Relaxed structures: Pm-3n W(111) on P-3m1 HfS2(0001)

1 cell of W(111) on 4 of HfS2(0001), with [1-10] along [11-20]; the film is strained by +1.9% and +1.9% in the plane and −1.6% along its normal. The learned potential PET-MAD placed the film on the substrate, for up to three pairs of terminations. DFT then relaxed up to 6 Å on each side of the interface, with the rest of the substrate held and the rest of the film rigid, and the same atoms of each slab alone.

The interface (Hf16S32W32), relaxed in r2SCAN+rVV10:
80
Lattice="7.2596 0 0 -3.6298 6.287 0 0 0 44.8" pbc="T T F"
S 1.813 1.04 6.504
S 5.443 1.04 6.504
S -0.002 4.183 6.504
S 3.628 4.183 6.504
Hf 1.81 3.13 7.939
Hf 5.439 3.13 7.939
Hf -0.005 6.273 7.939
Hf 3.624 6.273 7.939
S -0.003 2.088 9.374
S 3.626 2.088 9.374
S -1.818 5.232 9.374
S 1.812 5.232 9.374
S 1.815 1.048 12.385
S 5.445 1.048 12.385
S 0 4.191 12.385
S 3.63 4.191 12.385
Hf 0 0 13.821
Hf 3.63 0 13.821
Hf -1.815 3.143 13.821
Hf 1.815 3.143 13.821
S 0 2.096 15.257
S 3.63 2.096 15.257
S -1.815 5.239 15.257
S 1.815 5.239 15.257
S 1.815 1.048 18.27
S 5.445 1.048 18.27
S 0 4.191 18.27
S 3.63 4.191 18.27
Hf 0 0 19.706
Hf 3.63 0 19.706
Hf -1.815 3.143 19.706
Hf 1.815 3.143 19.706
S 0 2.096 21.142
S 3.63 2.096 21.142
S -1.815 5.239 21.142
S 1.815 5.239 21.142
S 5.456 0.962 24.09
S 1.817 1.06 24.054
S 3.538 4.243 24.092
S 0.082 4.263 24.09
Hf -1.813 3.156 25.195
Hf 0.113 0.026 25.585
Hf 3.566 0.098 25.589
Hf 1.771 3.053 25.589
S -0.181 2.129 26.952
S 3.74 2.254 26.951
S -1.744 5.084 26.951
S 1.815 5.254 27.138
W 1.813 1.06 27.97
W 6.324 0.637 28.81
W 2.82 3.656 28.803
W -0.07 5.171 28.807
W -1.819 3.152 29.459
W 3.604 1.001 30.159
W 0.974 2.634 30.165
W -2.753 5.827 30.162
W 1.817 5.25 30.882
W -0.921 1.611 31.576
W 3.662 3.154 31.572
W -0.921 4.698 31.575
W 1.818 1.058 32.27
W 4.548 0.524 33
W 0.918 3.688 33.003
W 3.617 5.253 33.004
W -1.812 3.157 33.708
W 0.012 1.058 34.438
W 2.718 2.627 34.439
W -0.904 5.784 34.439
W 1.82 5.254 35.176
W 4.596 1.607 35.847
W -0.042 3.191 35.847
W 4.533 4.671 35.846
W 1.822 1.061 36.497
W 6.406 0.466 37.3
W 2.644 3.674 37.297
W 0.05 5.325 37.296
W -1.8 3.163 38.03
W 3.54 1.371 38.45
W 0.709 2.376 38.46
W -2.388 5.724 38.461

The strained slab of Pm-3n W(111) alone (W32), relaxed in r2SCAN+rVV10:
32
Lattice="7.2596 0 0 -3.6298 6.287 0 0 0 24" pbc="T T F"
W 1.821 1.052 6.881
W 6.151 0.583 7.562
W 2.856 3.829 7.565
W 0.046 5.058 7.564
W -1.817 3.152 8.075
W 3.592 1.019 8.724
W 0.963 2.619 8.723
W -2.744 5.831 8.722
W 1.812 5.25 9.541
W -0.895 1.61 10.225
W 3.649 3.131 10.227
W -0.939 4.716 10.221
W 1.813 1.059 10.923
W 4.528 0.526 11.634
W 0.919 3.677 11.639
W 3.624 5.263 11.637
W -1.816 3.155 12.345
W 0.008 1.056 13.075
W 2.714 2.625 13.076
W -0.908 5.782 13.076
W 1.816 5.252 13.813
W 4.592 1.605 14.484
W -0.046 3.189 14.484
W 4.529 4.669 14.483
W 1.818 1.059 15.134
W 6.402 0.464 15.937
W 2.64 3.672 15.934
W 0.046 5.323 15.933
W -1.804 3.161 16.667
W 3.536 1.369 17.087
W 0.705 2.373 17.097
W -2.392 5.722 17.098

The interface (Hf16S32W32), relaxed in r2SCAN+rVV10:
80
Lattice="7.2596 0 0 -3.6298 6.287 0 0 0 46.08" pbc="T T F"
S 1.813 1.04 6.696
S 5.443 1.04 6.696
S -0.002 4.183 6.696
S 3.628 4.183 6.696
Hf 1.81 3.13 8.131
Hf 5.439 3.13 8.131
Hf -0.005 6.273 8.131
Hf 3.624 6.273 8.131
S -0.003 2.088 9.566
S 3.626 2.088 9.566
S -1.818 5.232 9.566
S 1.812 5.232 9.566
S 1.815 1.048 12.577
S 5.445 1.048 12.577
S 0 4.191 12.577
S 3.63 4.191 12.577
Hf 0 0 14.013
Hf 3.63 0 14.013
Hf -1.815 3.143 14.013
Hf 1.815 3.143 14.013
S 0 2.096 15.449
S 3.63 2.096 15.449
S -1.815 5.239 15.449
S 1.815 5.239 15.449
S 1.815 1.048 18.462
S 5.445 1.048 18.462
S 0 4.191 18.462
S 3.63 4.191 18.462
Hf 0 0 19.898
Hf 3.63 0 19.898
Hf -1.815 3.143 19.898
Hf 1.815 3.143 19.898
S 0 2.096 21.334
S 3.63 2.096 21.334
S -1.815 5.239 21.334
S 1.815 5.239 21.334
S 5.46 1.048 24.261
S 1.775 1.089 24.313
S -0.02 4.162 24.257
S 3.564 4.182 24.297
Hf 0.013 6.256 25.611
Hf 5.412 3.125 25.668
Hf 3.626 6.254 25.71
Hf 1.769 3.183 25.779
S -1.728 5.236 27.097
S 3.57 2.083 27.232
S -0.156 2.063 27.281
S 1.757 5.279 27.255
W 2.37 3.581 29.022
W 5.127 2.47 29.09
W -2.563 5.539 29.272
W 0.456 1.838 29.673
W 2.152 5.914 30.342
W 3.204 1.22 30.396
W -0.533 4.457 30.434
W 4.034 3.852 31.139
W 5.903 1.737 31.8
W 1.312 3.343 31.818
W 1.323 0.255 31.851
W 0.418 5.966 32.506
W 3.145 2.294 33.24
W -1.396 3.857 33.234
W 3.139 5.444 33.24
W 0.42 1.779 33.973
W 4.951 1.23 34.677
W 1.32 4.403 34.676
W -1.377 5.964 34.677
W 4.053 3.868 35.38
W 6.809 0.219 36.093
W 2.201 1.791 36.092
W -0.487 3.303 36.091
W 0.425 5.964 36.782
W 4.9 2.305 37.568
W 2.281 3.913 37.564
W -2.278 5.379 37.571
W 0.422 1.769 38.239
W 3.019 1.097 38.77
W -0.284 4.364 38.774
W 2.17 6.139 38.776
W 4.053 3.869 39.4

The strained slab of Pm-3n W(111) alone (W32), relaxed in r2SCAN+rVV10:
32
Lattice="7.2596 0 0 -3.6298 6.287 0 0 0 24" pbc="T T F"
W 5.171 2.532 6.895
W 2.339 3.517 6.892
W -2.656 5.478 6.894
W 0.408 1.747 7.394
W 3.216 1.233 8.061
W -0.544 4.438 8.057
W 2.188 5.865 8.054
W 4.037 3.845 8.858
W 1.34 0.22 9.525
W 5.88 1.708 9.521
W 1.267 3.318 9.525
W 0.408 5.94 10.194
W 3.126 2.269 10.942
W -1.401 3.841 10.944
W 3.129 5.425 10.938
W 0.406 1.748 11.665
W 4.937 1.208 12.374
W 1.306 4.381 12.373
W -1.391 5.942 12.374
W 4.038 3.845 13.077
W 6.795 0.197 13.79
W 2.187 1.769 13.789
W -0.501 3.281 13.788
W 0.411 5.942 14.48
W 4.886 2.283 15.266
W 2.266 3.891 15.262
W -2.292 5.357 15.268
W 0.408 1.747 15.937
W 3.005 1.075 16.468
W -0.298 4.342 16.471
W 2.156 6.117 16.474
W 4.039 3.847 17.097
